Relaxed structures: I41md NbAs(103) on P63/mmc BaAgP(11-20)

5 cells of NbAs(103) on 2 of BaAgP(11-20), with [35-1] along [1-10-1]; the film is strained by +2.7% and −0.7% in the plane and −0.8% along its normal. The learned potential PET-MAD placed the film on the substrate, for up to three pairs of terminations. DFT then relaxed up to 6 Å on each side of the interface, with the rest of the substrate held and the rest of the film rigid, and the same atoms of each slab alone.

The interface (40 Ag, 50 As, 40 Ba, 50 Nb and 40 P atoms), relaxed in r2SCAN+rVV10:
220
Lattice="7.7661 8.8647 0 -7.7661 8.8647 0 0 0 48" pbc="T T F"
P -1.508 2.217 7.328
Ba 3.882 4.432 7.293
P 1.509 6.65 7.33
Ba -3.88 8.866 7.292
Ba 3.886 8.866 7.292
P -1.508 11.082 7.328
Ba 3.882 13.297 7.293
P 1.509 15.515 7.33
Ag 0.922 2.214 7.587
Ag -0.923 6.64 7.588
Ag 0.922 11.079 7.587
Ag -0.923 15.504 7.588
P -2.617 6.652 9.494
P 5.149 6.652 9.494
P -5.147 11.085 9.495
P 2.619 11.085 9.495
Ba -0.002 4.43 9.607
Ag -5.206 6.647 9.61
Ag 2.56 6.647 9.61
Ba 0 8.863 9.601
Ba 7.766 8.863 9.601
Ag -2.557 11.081 9.607
Ag 5.209 11.081 9.607
Ba -0.002 13.294 9.607
P -1.294 2.216 11.817
Ag 1.294 2.216 11.817
Ba -3.883 4.432 11.817
Ba 3.883 4.432 11.817
Ag -1.294 6.648 11.817
P 1.294 6.649 11.817
Ba -3.883 8.865 11.817
Ba 3.883 8.865 11.817
P -1.294 11.081 11.817
Ag 1.294 11.081 11.817
Ag -1.294 15.513 11.817
P 1.294 15.513 11.817
Ba 0 0 14.059
Ba 0 4.432 14.059
Ag -5.177 6.648 14.059
P -2.589 6.649 14.059
Ag 2.589 6.649 14.059
P 5.177 6.648 14.059
Ba 0 8.865 14.059
P -5.177 11.081 14.059
Ag -2.589 11.081 14.059
P 2.589 11.081 14.059
Ag 5.177 11.081 14.059
Ba 0 13.297 14.059
P -1.294 2.216 16.3
Ag 1.294 2.216 16.3
Ba -3.883 4.432 16.3
Ba 3.883 4.432 16.3
Ag -1.294 6.648 16.3
P 1.294 6.649 16.3
Ba -3.883 8.865 16.3
Ba 3.883 8.865 16.3
P -1.294 11.081 16.3
Ag 1.294 11.081 16.3
Ag -1.294 15.513 16.3
P 1.294 15.513 16.3
Ba 0 0 18.542
Ba 0 4.432 18.542
Ag -5.177 6.648 18.542
P -2.589 6.649 18.542
Ag 2.589 6.649 18.542
P 5.177 6.648 18.542
Ba 0 8.865 18.542
P -5.177 11.081 18.542
Ag -2.589 11.081 18.542
P 2.589 11.081 18.542
Ag 5.177 11.081 18.542
Ba 0 13.297 18.542
P -1.294 2.216 20.784
Ag 1.294 2.216 20.784
Ba -3.883 4.432 20.784
Ba 3.883 4.432 20.784
Ag -1.294 6.648 20.784
P 1.294 6.649 20.784
Ba -3.883 8.865 20.784
Ba 3.883 8.865 20.784
P -1.294 11.081 20.784
Ag 1.294 11.081 20.784
Ag -1.294 15.513 20.784
P 1.294 15.513 20.784
Ba -0.031 4.45 23.003
Ag -5.192 6.615 23.034
P 5.145 6.646 23.018
P -2.621 6.652 23.018
Ag 2.574 6.682 23.035
Ba 7.736 8.848 23.003
Ba 0.011 8.887 22.996
P -5.192 11.082 23.016
Ag -2.621 11.081 22.98
P 2.62 11.081 23.018
Ba 0.011 13.275 22.996
Ag 5.166 11.081 23.056
P -1.286 11.081 25.131
Ag 1.226 2.217 25.203
Ba 3.759 4.407 25.243
Ag -1.264 6.735 25.155
Ba -4.008 8.891 25.241
Ag 1.324 11.081 25.194
Ag -1.264 15.428 25.154
P -1.297 2.217 25.272
P 1.283 6.723 25.284
P 1.282 15.439 25.284
Ba -3.866 4.477 25.418
Ba 3.899 8.822 25.419
Ag -2.702 11.08 27.129
P 5.07 6.417 27.29
P -2.697 6.885 27.289
Ba 0.004 4.522 27.352
Ba -0.001 9.002 27.427
P 2.694 11.083 27.42
Ba -0.002 13.161 27.427
Ba 0.005 17.642 27.351
Ag 5.248 11.082 27.457
Ag 2.528 6.566 27.631
Ag -5.238 6.731 27.631
P -5.051 11.082 27.925
As -2.467 4.026 29.439
As 5.299 9.273 29.439
As -2.433 7.574 29.506
As -2.433 14.589 29.506
As -2.295 11.081 29.593
Nb 3.408 11.081 29.846
As 0.892 7.396 29.992
Nb -4.299 9.401 29.956
Nb -4.299 12.762 29.956
As 0.892 14.768 29.991
Nb -4.216 5.801 30.134
Nb 3.551 7.497 30.132
As 0.796 11.081 30.061
As 0.838 3.966 30.164
As -6.928 9.332 30.163
Nb -1.039 2.217 30.768
Nb -0.979 5.743 30.837
Nb -0.922 9.255 30.85
Nb -0.922 12.908 30.849
Nb -0.978 16.42 30.837
As 3.065 9.332 31.931
As 3.065 12.831 31.931
As 3.082 5.721 31.956
As -4.683 7.578 31.956
As -4.66 11.082 31.963
Nb 1.253 7.522 32.614
Nb 1.231 11.081 32.642
Nb 1.253 14.64 32.614
As -1.396 3.965 32.685
Nb 1.239 3.973 32.674
As -1.372 7.515 32.696
Nb -6.527 9.324 32.674
As 6.37 9.333 32.685
As -1.375 11.082 32.694
As -1.372 14.648 32.696
Nb -3.251 5.755 33.283
Nb 4.516 7.544 33.284
Nb -3.228 9.31 33.295
Nb 4.501 11.082 33.309
Nb -3.228 12.854 33.295
As 0.812 2.216 34.582
As 0.812 5.761 34.582
As 0.812 9.307 34.582
As 0.812 12.853 34.582
As 0.812 16.399 34.582
Nb -1.026 3.989 35.243
As 4.123 5.764 35.217
As -3.643 7.537 35.217
Nb -1.026 7.535 35.243
As 4.123 9.31 35.217
Nb 6.74 9.308 35.243
As -3.643 11.083 35.217
Nb -1.026 11.081 35.243
As 4.123 12.856 35.217
Nb -1.026 14.627 35.243
Nb 2.271 3.99 35.868
Nb 2.271 7.536 35.868
Nb -5.495 9.309 35.868
Nb 2.271 11.082 35.868
Nb 2.271 14.628 35.868
As -1.422 2.214 37.162
As -1.422 5.76 37.162
As 6.344 7.533 37.162
As -1.422 9.306 37.162
As -1.422 12.851 37.162
As 1.819 2.214 37.736
As 1.819 5.76 37.736
As -5.947 7.533 37.736
As 1.819 9.306 37.736
As 1.819 12.852 37.736
Nb -3.278 3.988 37.835
Nb 4.488 5.761 37.835
Nb -3.278 7.534 37.835
Nb 4.488 9.307 37.835
Nb -3.278 11.08 37.835
Nb -0.036 0.442 38.584
Nb -0.035 3.988 38.584
Nb -0.036 7.534 38.584
Nb -0.036 11.08 38.584
Nb -0.035 14.626 38.584
As -3.861 5.76 39.779
As 3.905 7.533 39.779
As -3.861 9.306 39.779
As 3.905 11.079 39.779
As -3.861 12.852 39.779
Nb 2.153 5.759 40.181
Nb -5.613 7.532 40.181
Nb 2.153 9.305 40.181
Nb -5.613 11.078 40.181
Nb 2.153 12.851 40.181
Nb -2.151 3.987 40.455
Nb -2.151 7.533 40.455
Nb 5.615 9.306 40.455
Nb -2.151 11.079 40.455
Nb -2.151 14.625 40.455
As -0.275 2.215 40.735
As -0.275 5.76 40.735
As -0.275 9.306 40.735
As -0.275 12.852 40.735
As -0.275 16.398 40.735

The strained slab of I41md NbAs(103) alone (50 As and 50 Nb atoms), relaxed in r2SCAN+rVV10:
100
Lattice="7.7661 8.8647 0 -7.7661 8.8647 0 0 0 25.6" pbc="T T F"
As -2.562 3.987 7.14
As -2.562 7.533 7.14
As 5.204 9.306 7.14
As -2.562 11.079 7.14
As -2.562 14.625 7.14
As 0.91 3.987 7.709
As 0.91 7.533 7.709
As -6.856 9.306 7.709
As 0.911 11.079 7.709
As 0.911 14.625 7.709
Nb -4.247 5.76 7.964
Nb 3.519 7.533 7.964
Nb -4.247 9.306 7.964
Nb 3.519 11.079 7.964
Nb -4.247 12.852 7.964
Nb -0.958 2.214 8.393
Nb -0.958 5.76 8.393
Nb -0.958 9.306 8.393
Nb -0.958 12.852 8.393
Nb -0.958 16.398 8.393
As 3.033 5.76 9.774
As -4.733 7.533 9.774
As 3.033 9.306 9.774
As -4.733 11.079 9.774
As 3.033 12.852 9.774
As -1.399 3.987 10.308
Nb 1.196 3.987 10.344
As -1.399 7.533 10.308
Nb 1.196 7.533 10.344
Nb -6.57 9.306 10.344
As 6.367 9.306 10.308
As -1.399 11.079 10.308
Nb 1.197 11.079 10.344
As -1.399 14.625 10.308
Nb 1.197 14.625 10.344
Nb -3.245 5.761 10.987
Nb 4.521 7.534 10.987
Nb -3.245 9.306 10.987
Nb 4.521 11.079 10.987
Nb -3.245 12.852 10.987
As 0.778 2.213 12.258
As 0.778 5.759 12.258
As 0.779 9.305 12.258
As 0.779 12.851 12.258
As 0.779 16.397 12.258
Nb -1.059 3.987 12.92
As 4.09 5.762 12.893
As -3.676 7.535 12.893
Nb -1.059 7.533 12.92
As 4.09 9.308 12.893
Nb 6.707 9.306 12.92
As -3.677 11.081 12.893
Nb -1.059 11.079 12.92
As 4.089 12.853 12.893
Nb -1.059 14.625 12.92
Nb 2.238 3.988 13.545
Nb 2.238 7.534 13.545
Nb -5.528 9.307 13.545
Nb 2.238 11.079 13.545
Nb 2.238 14.625 13.545
As -1.455 2.212 14.838
As -1.455 5.757 14.838
As 6.311 7.53 14.838
As -1.455 9.303 14.838
As -1.455 12.849 14.838
As 1.786 2.212 15.413
As 1.786 5.758 15.413
As -5.98 7.531 15.413
As 1.786 9.304 15.413
As 1.786 12.85 15.413
Nb -3.311 3.986 15.512
Nb 4.455 5.759 15.512
Nb -3.311 7.532 15.512
Nb 4.455 9.305 15.512
Nb -3.311 11.078 15.512
Nb -0.069 0.44 16.26
Nb -0.069 3.986 16.26
Nb -0.069 7.532 16.26
Nb -0.069 11.078 16.26
Nb -0.069 14.624 16.26
As -3.894 5.758 17.455
As 3.872 7.531 17.455
As -3.894 9.304 17.455
As 3.872 11.076 17.455
As -3.894 12.849 17.455
Nb 2.12 5.757 17.857
Nb -5.646 7.53 17.857
Nb 2.12 9.303 17.857
Nb -5.646 11.076 17.857
Nb 2.12 12.849 17.857
Nb -2.184 3.985 18.131
Nb -2.184 7.531 18.131
Nb 5.582 9.304 18.131
Nb -2.184 11.076 18.131
Nb -2.184 14.622 18.131
As -0.309 2.212 18.411
As -0.309 5.758 18.411
As -0.309 9.304 18.411
As -0.309 12.85 18.411
As -0.309 16.396 18.411
